Relaxed surfaces of Hf3RhB4 (Pmmm)

Miller indices refer to the conventional cell with roughly a = 3.4 Å, b = 3.2 Å, c = 8.5 Å. A slab's termination, or an adsorbate's site, needn't be the most stable one. Unless it was free, the lattice is the bulk crystal's, which may come from another functional.

A (001) slab with Hf beyond the crystal's formula (B8Hf7Rh2), relaxed in r2SCAN:
17
Lattice="3.1405 0 0 0 3.4776 0 0 0 32.1591" pbc="T T F"
Hf 1.57 0 7.577
B 0 1.739 8.363
B 1.57 1.739 9.288
Hf 0 0 10.159
Rh 1.57 1.739 11.782
Hf 0 0 13.396
B 1.57 1.739 14.246
B 0 1.739 15.165
Hf 1.57 0 16.08
B 0 1.739 16.994
B 1.57 1.739 17.913
Hf 0 0 18.763
Rh 1.57 1.739 20.377
Hf 0 0 22
B 1.57 1.739 22.872
B 0 1.739 23.797
Hf 1.57 0 24.582

A (001) slab with B4Hf3 beyond the crystal's formula (B8Hf6Rh), relaxed in r2SCAN:
15
Lattice="3.1405 0 0 0 3.4776 0 0 0 28.9338" pbc="T T F"
Hf 0 0 7.534
B 1.57 1.739 8.332
B 0 1.739 9.25
Hf 1.57 0 10.168
B 0 1.739 11.096
B 1.57 1.739 12.015
Hf 0 0 12.845
Rh 1.57 1.739 14.467
Hf 0 0 16.089
B 1.57 1.739 16.919
B 0 1.739 17.838
Hf 1.57 0 18.766
B 0 1.739 19.683
B 1.57 1.739 20.602
Hf 0 0 21.399

A (001) slab with Hf2Rh beyond the crystal's formula (B4Hf5Rh2), relaxed in r2SCAN:
11
Lattice="3.1405 0 0 0 3.4776 0 0 0 26.8049" pbc="T T F"
Hf 0 0 7.671
Rh 1.57 1.739 8.99
Hf 0 0 10.742
B 1.57 1.739 11.564
B 0 1.739 12.481
Hf 1.57 0 13.402
B 0 1.739 14.324
B 1.57 1.739 15.241
Hf 0 0 16.063
Rh 1.57 1.739 17.815
Hf 0 0 19.134

A (001) slab with Rh beyond the crystal's formula (B8Hf6Rh3), relaxed in r2SCAN:
17
Lattice="3.1405 0 0 0 3.4776 0 0 0 32.1591" pbc="T T F"
Rh 1.57 1.739 7.732
Hf 0 0 9.036
B 1.57 1.739 9.993
B 0 1.739 10.891
Hf 1.57 0 11.795
B 0 1.739 12.705
B 1.57 1.739 13.631
Hf 0 0 14.476
Rh 1.57 1.739 16.08
Hf 0 0 17.683
B 1.57 1.739 18.528
B 0 1.739 19.454
Hf 1.57 0 20.364
B 0 1.739 21.268
B 1.57 1.739 22.166
Hf 0 0 23.123
Rh 1.57 1.739 24.427
